Relaxed structures from a DFT study of an N vacancy near the interface of pseudomorphic Al0.25Ga0.75N on GaN(0001)

They can include metastable forms and reference structures, such as a clean host or a free molecule. Learned potentials proposed many of the starting structures, and made any amorphous part.

A periodic cell (Al20Ga140N159, charge -4, net moment 1 μB), relaxed in r2SCAN:
319
Lattice="12.7344 0 0 0 11.0283 0 0 0 25.7721" pbc="T T T"
N 3.085 7.416 0.603
N 6.37 7.367 0.634
N 12.698 7.368 0.647
N 9.54 1.841 0.671
N 3.187 1.869 0.679
N 6.356 1.86 0.72
N 12.725 1.854 0.715
N 1.588 4.601 0.705
N 7.952 4.596 0.711
N 11.138 4.601 0.714
N 9.539 7.362 0.703
N 1.573 10.144 0.706
N 4.766 10.115 0.71
N 7.941 10.114 0.723
N 11.126 10.118 0.711
N 4.772 4.676 0.757
Ga 11.131 0.929 1.345
Ga 9.54 3.676 1.349
Ga 7.928 6.445 1.342
Ga 11.131 6.447 1.345
Ga 1.565 6.456 1.315
Ga 3.162 9.197 1.347
Ga 12.727 9.195 1.336
Ga 1.6 0.948 1.351
Ga 4.766 0.924 1.353
Ga 7.946 0.925 1.355
Ga 0.004 3.691 1.36
Ga 3.209 3.719 1.383
Ga 6.342 3.71 1.385
Ga 6.347 9.152 1.372
Ga 9.534 9.192 1.356
Ga 4.686 6.585 1.518
N 1.61 0.936 3.3
N 4.781 0.888 3.303
N 7.961 0.873 3.304
N 11.149 0.914 3.296
N 6.395 3.632 3.314
N 9.574 3.645 3.298
N 0.019 3.67 3.305
N 3.26 3.722 3.326
N 1.516 6.419 3.254
N 8.049 6.395 3.274
N 11.152 6.429 3.294
N 6.347 9.07 3.32
N 3.162 9.181 3.289
N 9.554 9.181 3.303
N 12.73 9.197 3.288
Ga 3.288 7.196 3.725
Ga 0.012 1.837 3.931
Ga 6.367 1.818 3.934
Ga 9.546 1.812 3.934
Ga 3.22 1.871 3.933
Ga 1.636 4.605 3.921
Ga 7.97 4.574 3.926
Ga 11.157 4.59 3.925
Ga 6.281 7.048 3.912
Ga 9.564 7.341 3.933
Ga 0.002 7.355 3.928
Ga 4.775 10.047 3.92
Ga 7.923 10.041 3.932
Ga 1.605 10.104 3.925
Ga 11.141 10.105 3.929
Ga 4.908 4.83 4.028
N 3.21 7.335 5.831
N 0.006 1.829 5.889
N 3.189 1.823 5.892
N 6.379 1.814 5.896
N 9.558 1.824 5.891
N 1.602 4.584 5.886
N 7.974 4.577 5.895
N 11.153 4.586 5.886
N 0.01 7.345 5.886
N 6.388 7.344 5.928
N 9.565 7.34 5.894
N 1.594 10.1 5.884
N 4.782 10.097 5.885
N 7.967 10.092 5.891
N 11.147 10.1 5.888
N 4.788 4.544 6.008
Ga 1.602 0.905 6.513
Ga 4.781 0.9 6.516
Ga 7.965 0.897 6.518
Ga 11.151 0.909 6.52
Ga 6.385 3.649 6.544
Ga 0.014 3.673 6.515
Ga 3.189 3.658 6.533
Ga 9.561 3.666 6.519
Ga 1.629 6.434 6.484
Ga 4.784 6.417 6.512
Ga 7.964 6.421 6.522
Ga 11.156 6.424 6.518
Ga 0.009 9.18 6.515
Ga 3.193 9.152 6.484
Ga 6.371 9.166 6.512
Ga 9.555 9.175 6.521
N 1.596 0.908 8.476
N 4.781 0.91 8.481
N 7.968 0.907 8.481
N 11.15 0.909 8.479
N 0.006 3.668 8.48
N 3.178 3.66 8.5
N 6.389 3.658 8.51
N 9.563 3.665 8.481
N 1.601 6.426 8.464
N 4.779 6.427 8.493
N 7.973 6.419 8.49
N 11.152 6.423 8.479
N 0.004 9.182 8.476
N 3.188 9.18 8.467
N 6.373 9.187 8.485
N 9.558 9.181 8.484
Ga 0.008 1.829 9.109
Ga 3.188 1.826 9.113
Ga 6.374 1.821 9.118
Ga 9.557 1.828 9.109
Ga 1.597 4.593 9.11
Ga 4.78 4.585 9.099
Ga 7.973 4.586 9.121
Ga 11.15 4.587 9.111
Ga 0.013 7.342 9.1
Ga 3.19 7.344 9.104
Ga 6.373 7.344 9.101
Ga 9.559 7.341 9.113
Ga 1.6 10.098 9.102
Ga 4.778 10.098 9.105
Ga 7.962 10.099 9.112
Ga 11.15 10.101 9.111
N 0.003 1.831 11.072
N 3.186 1.829 11.072
N 6.37 1.825 11.08
N 9.554 1.833 11.069
N 1.594 4.594 11.075
N 4.776 4.589 11.071
N 7.968 4.591 11.083
N 11.143 4.591 11.073
N 0.003 7.347 11.063
N 3.184 7.345 11.072
N 6.372 7.347 11.068
N 9.556 7.345 11.075
N 1.591 10.105 11.068
N 4.779 10.104 11.072
N 7.961 10.105 11.075
N 11.148 10.106 11.073
Ga 1.595 0.913 11.705
Ga 4.775 0.912 11.708
Ga 7.964 0.913 11.709
Ga 11.144 0.915 11.707
Ga 0.003 3.672 11.695
Ga 3.187 3.67 11.702
Ga 6.369 3.67 11.693
Ga 9.556 3.668 11.71
Ga 1.593 6.431 11.706
Ga 4.78 6.428 11.699
Ga 7.96 6.431 11.707
Ga 11.149 6.43 11.705
Ga 0.004 9.183 11.703
Ga 3.185 9.184 11.693
Ga 6.369 9.182 11.704
Ga 9.554 9.185 11.696
N 0.001 3.674 13.648
N 6.369 3.674 13.648
N 3.184 9.189 13.647
N 9.552 9.189 13.649
N 1.623 0.935 13.672
N 4.745 0.935 13.675
N 7.993 0.936 13.675
N 11.112 0.936 13.673
N 3.184 3.638 13.671
N 9.553 3.637 13.676
N 4.808 6.45 13.669
N 11.176 6.449 13.672
N 1.56 6.45 13.673
N 7.929 6.45 13.674
N 0.001 9.152 13.671
N 6.368 9.153 13.672
Ga 0 1.838 14.285
Al 3.183 1.837 14.27
Ga 6.368 1.838 14.284
Al 9.551 1.837 14.274
Ga 1.592 4.594 14.283
Ga 4.776 4.594 14.281
Ga 7.959 4.593 14.284
Ga 11.144 4.594 14.285
Al 0 7.351 14.271
Ga 3.185 7.352 14.282
Al 6.367 7.351 14.269
Ga 9.552 7.352 14.284
Ga 1.593 10.108 14.283
Ga 4.775 10.107 14.284
Ga 7.96 10.107 14.284
Ga 11.143 10.108 14.284
N 3.18 1.841 16.165
N 9.548 1.84 16.169
N 6.364 1.877 16.245
N 12.73 1.877 16.245
N 1.556 4.579 16.244
N 4.804 4.579 16.243
N 7.924 4.579 16.245
N 11.171 4.579 16.246
N 3.18 7.392 16.243
N 6.364 7.355 16.165
N 9.547 7.392 16.245
N 12.73 7.355 16.166
N 1.619 10.095 16.244
N 4.74 10.094 16.245
N 7.987 10.094 16.245
N 11.107 10.094 16.245
Ga 1.595 0.927 16.846
Ga 4.766 0.927 16.846
Ga 7.961 0.926 16.848
Ga 11.133 0.926 16.848
Ga 3.181 3.672 16.844
Al 6.364 3.679 16.842
Ga 9.547 3.671 16.848
Al 12.731 3.679 16.842
Ga 1.582 6.439 16.844
Ga 4.778 6.44 16.844
Ga 7.949 6.439 16.846
Ga 11.145 6.44 16.846
Al 3.18 9.194 16.84
Ga 6.364 9.186 16.844
Al 9.547 9.194 16.842
Ga 12.73 9.186 16.845
N 6.362 3.682 18.732
N 12.728 3.681 18.733
N 3.178 9.199 18.73
N 9.545 9.197 18.733
N 1.621 0.948 18.804
N 4.737 0.948 18.804
N 7.987 0.946 18.806
N 11.103 0.945 18.807
N 3.179 3.643 18.802
N 9.545 3.643 18.807
N 1.551 6.458 18.802
N 4.804 6.459 18.801
N 7.92 6.458 18.804
N 11.169 6.458 18.803
N 6.363 9.158 18.801
N 12.728 9.159 18.802
Al 3.179 1.847 19.412
Al 9.544 1.844 19.413
Ga 6.362 1.854 19.416
Ga 12.729 1.852 19.413
Ga 1.581 4.595 19.408
Ga 4.776 4.598 19.409
Ga 7.946 4.597 19.413
Ga 11.143 4.598 19.411
Ga 3.177 7.367 19.405
Al 6.361 7.359 19.406
Ga 9.544 7.366 19.41
Al 12.726 7.36 19.404
Ga 1.591 10.115 19.406
Ga 4.765 10.115 19.405
Ga 7.959 10.113 19.411
Ga 11.13 10.112 19.412
N 9.541 1.847 21.299
N 3.177 1.852 21.297
N 6.359 7.364 21.288
N 12.719 7.365 21.286
N 6.359 1.89 21.372
N 12.725 1.886 21.368
N 1.551 4.579 21.36
N 4.801 4.586 21.361
N 7.915 4.583 21.367
N 11.167 4.584 21.366
N 3.171 7.404 21.357
N 9.54 7.402 21.363
N 1.612 10.107 21.358
N 4.736 10.106 21.355
N 7.984 10.102 21.365
N 11.098 10.1 21.367
Ga 1.593 0.938 21.98
Ga 4.76 0.935 21.983
Ga 7.955 0.933 21.984
Ga 11.127 0.933 21.98
Ga 3.181 3.683 21.986
Al 6.354 3.69 21.988
Ga 9.541 3.677 21.98
Al 12.726 3.686 21.977
Ga 1.569 6.443 21.959
Ga 4.772 6.448 21.968
Ga 7.941 6.446 21.974
Ga 11.137 6.447 21.974
Al 3.175 9.21 21.959
Ga 6.356 9.194 21.972
Al 9.539 9.201 21.978
Ga 12.726 9.194 21.972
N 3.173 9.228 23.832
N 1.623 0.963 23.93
N 4.731 0.957 23.931
N 7.981 0.951 23.934
N 11.098 0.95 23.93
N 9.541 3.643 23.93
N 3.186 3.659 23.936
N 6.347 3.699 23.875
N 12.724 3.686 23.863
N 1.526 6.456 23.895
N 4.793 6.477 23.905
N 7.91 6.461 23.917
N 11.16 6.463 23.92
N 6.354 9.165 23.915
N 9.536 9.203 23.863
N 12.725 9.165 23.92
Ga 12.727 1.856 24.543
Ga 1.583 4.606 24.538
Ga 7.941 4.604 24.546
Ga 11.137 4.604 24.541
Ga 3.153 7.385 24.488
Al 6.348 7.364 24.543
Ga 9.532 7.366 24.538
Al 12.719 7.364 24.535
Ga 1.59 10.125 24.538
Ga 4.761 10.118 24.541
Ga 11.126 10.115 24.539
Al 9.539 1.846 24.553
Al 3.182 1.864 24.561
Ga 6.354 1.864 24.552
Ga 4.77 4.644 24.586
Ga 7.943 10.113 24.551

A periodic cell (Al20Ga140N159, charge -1), relaxed in r2SCAN:
319
Lattice="12.7344 0 0 0 11.0283 0 0 0 25.7721" pbc="T T T"
N 6.501 7.436 0.553
N 0.016 1.837 0.72
N 3.194 1.853 0.674
N 6.365 1.877 0.731
N 9.565 1.857 0.668
N 1.594 4.595 0.717
N 7.958 4.606 0.709
N 11.153 4.601 0.715
N 0.036 7.356 0.668
N 9.602 7.374 0.696
N 1.629 10.097 0.732
N 4.783 10.118 0.712
N 11.166 10.118 0.713
N 7.997 10.158 0.699
N 4.783 4.674 0.761
N 3.256 7.33 0.756
Ga 11.144 0.929 1.343
Ga 7.967 0.959 1.347
Ga 9.549 3.688 1.343
Ga 11.178 6.445 1.344
Ga 7.999 6.459 1.306
Ga 0.021 9.184 1.347
Ga 6.406 9.223 1.308
Ga 9.567 9.207 1.344
Ga 1.616 0.915 1.353
Ga 4.774 0.929 1.35
Ga 0.006 3.676 1.359
Ga 3.197 3.694 1.36
Ga 6.343 3.726 1.393
Ga 1.625 6.436 1.356
Ga 3.218 9.154 1.395
Ga 4.973 6.557 1.47
N 1.585 0.855 3.307
N 4.753 0.899 3.303
N 11.121 0.915 3.297
N 7.93 0.965 3.3
N 3.106 3.61 3.298
N 12.69 3.642 3.307
N 9.511 3.68 3.297
N 6.245 3.77 3.344
N 1.517 6.395 3.295
N 7.988 6.436 3.259
N 11.127 6.431 3.296
N 3.215 9.041 3.346
N 6.39 9.236 3.26
N 9.547 9.206 3.294
N 12.728 9.172 3.301
Ga 6.269 7.309 3.659
Ga 3.161 1.804 3.943
Ga 9.533 1.849 3.936
Ga 12.728 1.803 3.933
Ga 6.313 1.889 3.933
Ga 1.545 4.564 3.934
Ga 7.903 4.614 3.921
Ga 11.109 4.591 3.929
Ga 12.714 7.339 3.941
Ga 9.535 7.361 3.922
Ga 1.621 10.027 3.939
Ga 4.77 10.068 3.924
Ga 7.952 10.135 3.922
Ga 11.143 10.106 3.931
Ga 4.545 4.761 4.012
Ga 3.231 7.064 4.008
N 6.301 7.319 5.756
N 3.16 1.816 5.902
N 6.347 1.828 5.89
N 9.532 1.83 5.893
N 12.716 1.822 5.892
N 1.562 4.577 5.901
N 7.933 4.584 5.882
N 11.117 4.585 5.889
N 9.521 7.347 5.881
N 12.704 7.338 5.901
N 1.574 10.09 5.896
N 4.754 10.098 5.885
N 7.941 10.099 5.88
N 11.128 10.1 5.89
N 4.745 4.555 5.974
N 3.138 7.343 5.969
Ga 1.571 0.897 6.523
Ga 4.76 0.903 6.52
Ga 7.935 0.907 6.514
Ga 11.123 0.908 6.522
Ga 3.149 3.651 6.548
Ga 6.345 3.662 6.527
Ga 9.522 3.673 6.517
Ga 12.706 3.661 6.524
Ga 1.556 6.413 6.547
Ga 4.748 6.415 6.523
Ga 7.899 6.436 6.462
Ga 11.108 6.424 6.52
Ga 6.341 9.145 6.462
Ga 3.166 9.176 6.528
Ga 9.53 9.182 6.513
Ga 12.717 9.175 6.526
N 7.931 6.43 8.444
N 6.352 9.17 8.444
N 1.572 0.907 8.485
N 4.761 0.908 8.482
N 7.942 0.908 8.475
N 11.124 0.91 8.481
N 3.155 3.659 8.505
N 6.356 3.663 8.494
N 9.531 3.669 8.478
N 12.711 3.664 8.487
N 1.564 6.417 8.504
N 4.762 6.426 8.491
N 11.119 6.423 8.48
N 3.167 9.187 8.496
N 9.535 9.182 8.476
N 12.717 9.18 8.486
Ga 3.167 1.821 9.117
Ga 6.353 1.827 9.114
Ga 9.531 1.83 9.106
Ga 12.717 1.826 9.115
Ga 1.569 4.582 9.127
Ga 4.758 4.585 9.107
Ga 7.941 4.597 9.102
Ga 11.121 4.587 9.112
Ga 3.166 7.342 9.108
Ga 6.35 7.344 9.105
Ga 9.522 7.341 9.096
Ga 12.71 7.343 9.117
Ga 1.575 10.1 9.119
Ga 4.769 10.096 9.102
Ga 7.936 10.096 9.094
Ga 11.126 10.101 9.112
N 3.173 1.828 11.074
N 6.357 1.828 11.075
N 9.539 1.833 11.065
N 12.722 1.829 11.076
N 1.579 4.588 11.085
N 4.761 4.59 11.073
N 7.951 4.596 11.067
N 11.128 4.591 11.073
N 3.171 7.343 11.074
N 6.357 7.348 11.065
N 9.536 7.343 11.062
N 12.719 7.347 11.073
N 1.577 10.104 11.079
N 4.771 10.103 11.068
N 7.943 10.104 11.061
N 11.132 10.105 11.072
Ga 1.582 0.914 11.712
Ga 4.765 0.911 11.707
Ga 7.95 0.912 11.703
Ga 11.129 0.915 11.707
Ga 3.174 3.667 11.708
Ga 6.357 3.672 11.691
Ga 9.537 3.67 11.704
Ga 12.72 3.67 11.701
Ga 1.578 6.429 11.709
Ga 4.766 6.428 11.703
Ga 7.946 6.43 11.706
Ga 11.128 6.429 11.706
Ga 3.175 9.184 11.693
Ga 6.358 9.183 11.705
Ga 9.537 9.184 11.689
Ga 12.722 9.184 11.71
N 6.362 3.675 13.643
N 3.179 9.189 13.645
N 9.545 9.188 13.641
N 1.617 0.935 13.674
N 4.739 0.934 13.67
N 7.986 0.934 13.667
N 11.106 0.935 13.67
N 3.178 3.638 13.672
N 9.544 3.638 13.668
N 12.727 3.674 13.65
N 1.555 6.449 13.672
N 4.802 6.45 13.668
N 7.923 6.45 13.669
N 11.167 6.449 13.669
N 6.363 9.153 13.669
N 12.728 9.153 13.672
Al 3.179 1.836 14.273
Ga 6.363 1.837 14.281
Al 9.546 1.837 14.27
Ga 12.729 1.836 14.287
Ga 1.587 4.593 14.285
Ga 4.771 4.594 14.282
Ga 7.954 4.594 14.282
Ga 11.137 4.594 14.285
Ga 3.179 7.351 14.283
Al 6.363 7.351 14.27
Ga 9.546 7.352 14.283
Al 12.729 7.351 14.272
Ga 1.588 10.107 14.285
Ga 4.771 10.107 14.284
Ga 7.955 10.108 14.283
Ga 11.137 10.107 14.283
N 3.184 1.84 16.168
N 9.552 1.84 16.165
N 0.001 1.876 16.244
N 6.368 1.876 16.239
N 1.562 4.579 16.242
N 4.807 4.579 16.24
N 7.929 4.579 16.24
N 11.175 4.579 16.242
N 0.001 7.354 16.166
N 3.185 7.39 16.241
N 6.368 7.355 16.165
N 9.552 7.391 16.241
N 1.624 10.094 16.242
N 4.745 10.094 16.241
N 7.991 10.094 16.24
N 11.113 10.094 16.241
Ga 1.6 0.925 16.85
Ga 4.77 0.926 16.847
Ga 7.966 0.927 16.845
Ga 11.138 0.925 16.847
Al 0.002 3.679 16.845
Ga 3.185 3.671 16.848
Al 6.368 3.679 16.84
Ga 9.552 3.671 16.846
Ga 1.588 6.438 16.847
Ga 4.783 6.439 16.845
Ga 7.955 6.439 16.845
Ga 11.151 6.439 16.847
Ga 0.002 9.185 16.847
Al 3.185 9.193 16.842
Ga 6.369 9.186 16.845
Al 9.553 9.194 16.84
N 0.008 3.681 18.736
N 6.372 3.682 18.73
N 3.189 9.196 18.731
N 9.559 9.198 18.73
N 1.632 0.944 18.806
N 4.747 0.946 18.802
N 7.998 0.948 18.8
N 11.117 0.944 18.803
N 3.189 3.644 18.804
N 9.559 3.643 18.801
N 1.567 6.457 18.803
N 4.816 6.458 18.8
N 7.934 6.457 18.8
N 11.186 6.458 18.802
N 0.008 9.157 18.804
N 6.374 9.16 18.8
Al 3.19 1.846 19.415
Al 9.559 1.845 19.409
Ga 0.008 1.85 19.415
Ga 6.373 1.853 19.412
Ga 1.594 4.598 19.417
Ga 4.788 4.598 19.41
Ga 7.959 4.595 19.407
Ga 11.156 4.597 19.411
Al 0.011 7.358 19.412
Ga 3.192 7.365 19.411
Al 6.376 7.359 19.405
Ga 9.562 7.366 19.405
Ga 1.606 10.111 19.415
Ga 4.774 10.114 19.408
Ga 7.974 10.116 19.405
Ga 11.146 10.112 19.411
N 9.564 1.848 21.295
N 3.194 1.851 21.303
N 0.02 7.361 21.299
N 6.383 7.364 21.289
N 0.013 1.884 21.37
N 6.376 1.889 21.367
N 1.573 4.586 21.373
N 4.819 4.587 21.363
N 7.936 4.579 21.359
N 11.189 4.584 21.366
N 3.198 7.4 21.363
N 9.572 7.402 21.356
N 1.64 10.098 21.37
N 4.748 10.104 21.361
N 8.01 10.107 21.357
N 11.127 10.1 21.365
Ga 1.612 0.93 21.984
Ga 4.779 0.934 21.981
Ga 7.976 0.939 21.976
Ga 11.148 0.932 21.978
Al 0.014 3.684 21.98
Ga 3.2 3.682 21.989
Al 6.374 3.689 21.982
Ga 9.562 3.678 21.976
Ga 1.606 6.448 21.987
Ga 4.797 6.447 21.971
Ga 7.975 6.442 21.954
Ga 11.168 6.446 21.974
Ga 0.016 9.191 21.98
Al 3.198 9.195 21.983
Ga 6.38 9.204 21.956
Al 9.566 9.202 21.969
N 1.645 0.945 23.937
N 4.754 0.955 23.933
N 8.004 0.966 23.927
N 11.121 0.95 23.93
N 9.565 3.649 23.927
N 0.016 3.683 23.869
N 3.208 3.656 23.944
N 6.37 3.698 23.873
N 1.591 6.465 23.94
N 4.844 6.474 23.915
N 7.964 6.457 23.894
N 11.207 6.463 23.924
N 0.022 9.16 23.933
N 3.204 9.189 23.873
N 6.386 9.188 23.895
N 9.569 9.206 23.857
Ga 0.017 1.848 24.544
Al 9.564 1.853 24.546
Ga 1.604 4.603 24.547
Ga 7.964 4.606 24.535
Ga 11.161 4.604 24.539
Al 0.029 7.36 24.549
Al 6.416 7.384 24.483
Ga 9.577 7.37 24.524
Ga 4.786 10.119 24.538
Ga 7.982 10.13 24.526
Ga 11.158 10.116 24.537
Al 3.2 1.854 24.555
Ga 6.374 1.868 24.551
Ga 4.796 4.637 24.577
Ga 3.231 7.356 24.574
Ga 1.623 10.108 24.553

A periodic cell (Al20Ga140N159, net moment 1 μB), relaxed in r2SCAN:
319
Lattice="12.7344 0 0 0 11.0283 0 0 0 25.7721" pbc="T T T"
N 9.54 1.836 0.671
N 12.725 1.849 0.713
N 3.184 1.861 0.678
N 6.359 1.851 0.716
N 1.588 4.599 0.711
N 4.772 4.641 0.746
N 7.954 4.594 0.714
N 11.138 4.598 0.713
N 6.324 7.339 0.695
N 3.112 7.398 0.652
N 9.528 7.356 0.713
N 12.705 7.362 0.658
N 1.573 10.134 0.705
N 4.768 10.115 0.713
N 7.939 10.102 0.724
N 11.125 10.112 0.712
Ga 1.593 0.943 1.339
Ga 4.767 0.929 1.341
Ga 7.952 0.919 1.343
Ga 11.132 0.925 1.338
Ga 9.547 3.668 1.339
Ga 12.732 3.683 1.349
Ga 1.556 6.445 1.315
Ga 7.934 6.432 1.342
Ga 11.129 6.44 1.337
Ga 3.162 9.216 1.329
Ga 12.723 9.194 1.331
Ga 3.191 3.696 1.358
Ga 6.362 3.689 1.355
Ga 4.676 6.501 1.384
Ga 6.346 9.169 1.358
Ga 9.537 9.19 1.352
N 1.614 0.944 3.296
N 4.784 0.91 3.297
N 7.959 0.885 3.299
N 11.15 0.916 3.294
N 0.023 3.678 3.301
N 3.257 3.735 3.317
N 6.403 3.653 3.301
N 9.571 3.655 3.295
N 1.584 6.433 3.271
N 7.981 6.411 3.292
N 11.152 6.431 3.293
N 6.341 9.095 3.316
N 0.003 9.195 3.288
N 3.179 9.207 3.28
N 9.551 9.181 3.303
Ga 3.232 7.33 3.801
Ga 0.009 1.841 3.932
Ga 6.376 1.82 3.937
Ga 9.553 1.818 3.935
Ga 3.214 1.866 3.937
Ga 1.62 4.602 3.928
Ga 7.987 4.577 3.936
Ga 11.159 4.59 3.93
Ga 9.558 7.345 3.935
Ga 0.006 7.359 3.929
Ga 1.593 10.122 3.926
Ga 4.78 10.091 3.929
Ga 7.942 10.064 3.936
Ga 11.143 10.107 3.93
Ga 4.89 4.681 3.978
Ga 6.335 7.206 3.976
N 3.223 7.331 5.806
N 0.01 1.832 5.887
N 3.195 1.835 5.888
N 6.378 1.829 5.892
N 9.559 1.828 5.889
N 1.605 4.589 5.882
N 4.791 4.579 5.931
N 7.975 4.585 5.893
N 11.155 4.589 5.885
N 0.016 7.349 5.881
N 6.385 7.345 5.928
N 9.564 7.343 5.89
N 1.602 10.103 5.88
N 4.787 10.105 5.883
N 7.966 10.098 5.889
N 11.15 10.103 5.886
Ga 1.603 0.913 6.52
Ga 4.784 0.912 6.525
Ga 7.969 0.908 6.525
Ga 11.153 0.912 6.524
Ga 0.013 3.672 6.522
Ga 3.191 3.668 6.529
Ga 6.389 3.662 6.54
Ga 9.566 3.667 6.526
Ga 1.62 6.432 6.492
Ga 4.789 6.424 6.535
Ga 7.979 6.42 6.538
Ga 11.159 6.427 6.522
Ga 0.01 9.186 6.519
Ga 3.198 9.169 6.492
Ga 6.375 9.186 6.529
Ga 9.559 9.182 6.526
N 1.6 0.913 8.474
N 4.782 0.913 8.479
N 7.967 0.912 8.48
N 11.152 0.914 8.478
N 0.01 3.673 8.479
N 3.19 3.67 8.483
N 6.38 3.668 8.493
N 9.562 3.67 8.48
N 1.608 6.433 8.456
N 4.78 6.43 8.486
N 7.971 6.425 8.489
N 11.154 6.428 8.476
N 0.007 9.186 8.473
N 3.191 9.178 8.458
N 6.374 9.187 8.484
N 9.559 9.185 8.482
Ga 0.009 1.833 9.114
Ga 3.19 1.833 9.115
Ga 6.375 1.828 9.12
Ga 9.559 1.832 9.115
Ga 1.602 4.596 9.11
Ga 4.782 4.59 9.117
Ga 7.972 4.589 9.124
Ga 11.152 4.591 9.116
Ga 0.014 7.347 9.104
Ga 3.191 7.347 9.116
Ga 6.376 7.348 9.115
Ga 9.563 7.346 9.119
Ga 1.601 10.102 9.106
Ga 4.779 10.102 9.111
Ga 7.966 10.105 9.119
Ga 11.152 10.105 9.115
N 0.005 1.833 11.07
N 3.188 1.835 11.067
N 6.372 1.831 11.075
N 9.556 1.835 11.068
N 1.599 4.597 11.068
N 4.778 4.593 11.073
N 7.968 4.593 11.078
N 11.146 4.594 11.072
N 0.007 7.349 11.059
N 3.187 7.348 11.071
N 6.373 7.349 11.068
N 9.557 7.347 11.074
N 1.596 10.107 11.064
N 4.78 10.107 11.068
N 7.962 10.108 11.074
N 11.15 10.108 11.071
Ga 1.597 0.916 11.708
Ga 4.777 0.916 11.711
Ga 7.965 0.917 11.713
Ga 11.146 0.917 11.71
Ga 0.006 3.674 11.697
Ga 3.187 3.673 11.709
Ga 6.371 3.673 11.701
Ga 9.557 3.671 11.713
Ga 1.594 6.432 11.71
Ga 4.781 6.432 11.71
Ga 7.963 6.432 11.712
Ga 11.151 6.432 11.709
Ga 0.006 9.185 11.706
Ga 3.187 9.188 11.699
Ga 6.37 9.186 11.71
Ga 9.556 9.188 11.701
N 0.001 3.676 13.645
N 6.368 3.675 13.648
N 3.184 9.19 13.646
N 9.552 9.19 13.648
N 1.623 0.936 13.668
N 4.745 0.936 13.671
N 7.991 0.937 13.672
N 11.113 0.937 13.67
N 3.184 3.64 13.669
N 9.552 3.64 13.672
N 1.561 6.451 13.67
N 4.807 6.451 13.67
N 7.929 6.451 13.672
N 11.175 6.451 13.669
N 0.001 9.154 13.667
N 6.367 9.154 13.67
Ga 0.001 1.838 14.286
Al 3.184 1.838 14.273
Ga 6.368 1.838 14.288
Al 9.552 1.838 14.276
Ga 1.592 4.595 14.287
Ga 4.776 4.595 14.287
Ga 7.959 4.595 14.288
Ga 11.144 4.595 14.287
Al 0.001 7.352 14.274
Ga 3.184 7.353 14.287
Al 6.368 7.352 14.274
Ga 9.552 7.352 14.287
Ga 1.592 10.109 14.286
Ga 4.775 10.109 14.287
Ga 7.96 10.109 14.287
Ga 11.143 10.109 14.286
N 3.181 1.84 16.167
N 9.548 1.84 16.17
N 6.365 1.876 16.244
N 12.732 1.876 16.242
N 1.558 4.579 16.243
N 4.804 4.579 16.243
N 7.925 4.579 16.244
N 11.17 4.579 16.243
N 3.181 7.39 16.243
N 6.364 7.354 16.169
N 9.548 7.39 16.244
N 12.731 7.354 16.168
N 1.62 10.094 16.243
N 4.742 10.093 16.244
N 7.987 10.093 16.244
N 11.108 10.093 16.243
Ga 1.595 0.925 16.847
Ga 4.766 0.925 16.849
Ga 7.962 0.924 16.85
Ga 11.133 0.924 16.848
Ga 3.181 3.671 16.847
Al 6.364 3.678 16.845
Ga 9.547 3.671 16.849
Al 12.731 3.678 16.843
Ga 1.582 6.438 16.847
Ga 4.778 6.439 16.848
Ga 7.95 6.438 16.849
Ga 11.145 6.439 16.848
Al 3.18 9.193 16.843
Ga 6.364 9.185 16.848
Al 9.547 9.192 16.844
Ga 12.731 9.185 16.847
N 6.361 3.68 18.737
N 12.727 3.679 18.735
N 3.177 9.195 18.735
N 9.543 9.194 18.736
N 1.619 0.944 18.804
N 4.737 0.943 18.806
N 7.985 0.941 18.807
N 11.103 0.942 18.805
N 3.178 3.642 18.804
N 9.543 3.641 18.807
N 1.551 6.455 18.804
N 4.802 6.456 18.805
N 7.919 6.455 18.806
N 11.167 6.456 18.804
N 6.361 9.155 18.805
N 12.727 9.157 18.803
Al 3.178 1.843 19.41
Ga 6.361 1.849 19.413
Al 9.544 1.841 19.411
Ga 12.728 1.848 19.41
Ga 1.58 4.594 19.408
Ga 4.775 4.595 19.41
Ga 7.946 4.596 19.414
Ga 11.141 4.595 19.41
Ga 3.176 7.363 19.408
Al 6.36 7.356 19.409
Ga 9.542 7.362 19.412
Al 12.726 7.356 19.406
Ga 1.59 10.112 19.407
Ga 4.765 10.111 19.409
Ga 7.957 10.109 19.412
Ga 11.129 10.11 19.41
N 3.176 1.846 21.299
N 9.541 1.842 21.3
N 6.357 7.358 21.298
N 12.72 7.359 21.293
N 6.359 1.884 21.373
N 12.725 1.881 21.368
N 1.551 4.578 21.365
N 4.8 4.582 21.368
N 7.916 4.582 21.373
N 11.166 4.581 21.368
N 3.171 7.398 21.366
N 9.537 7.395 21.37
N 1.613 10.1 21.363
N 4.736 10.098 21.366
N 7.98 10.095 21.371
N 11.098 10.095 21.368
Ga 1.59 0.932 21.973
Ga 4.76 0.929 21.975
Ga 7.955 0.927 21.977
Ga 11.127 0.928 21.973
Ga 3.177 3.676 21.976
Al 6.356 3.684 21.98
Ga 9.541 3.673 21.974
Al 12.725 3.681 21.973
Ga 1.569 6.44 21.961
Ga 4.771 6.443 21.968
Ga 7.939 6.443 21.979
Ga 11.136 6.442 21.971
Al 3.173 9.203 21.963
Ga 6.356 9.186 21.977
Al 9.539 9.195 21.976
Ga 12.724 9.189 21.968
N 4.731 0.948 23.933
N 7.981 0.942 23.934
N 11.098 0.945 23.93
N 1.619 0.955 23.929
N 3.18 3.65 23.936
N 9.54 3.639 23.931
N 6.35 3.688 23.876
N 12.724 3.683 23.865
N 1.532 6.455 23.913
N 4.789 6.465 23.924
N 7.902 6.46 23.938
N 11.158 6.459 23.927
N 6.353 9.149 23.936
N 3.17 9.213 23.851
N 9.535 9.196 23.869
N 12.722 9.159 23.925
Al 9.54 1.841 24.544
Al 3.177 1.852 24.548
Ga 6.357 1.851 24.537
Ga 12.724 1.85 24.532
Ga 1.579 4.599 24.53
Ga 4.768 4.617 24.549
Ga 7.946 4.598 24.536
Ga 11.136 4.598 24.532
Ga 3.154 7.374 24.492
Ga 9.533 7.362 24.534
Al 12.715 7.36 24.533
Ga 1.582 10.122 24.526
Ga 4.761 10.115 24.532
Ga 7.946 10.108 24.541
Ga 11.125 10.112 24.532
Al 6.34 7.353 24.555
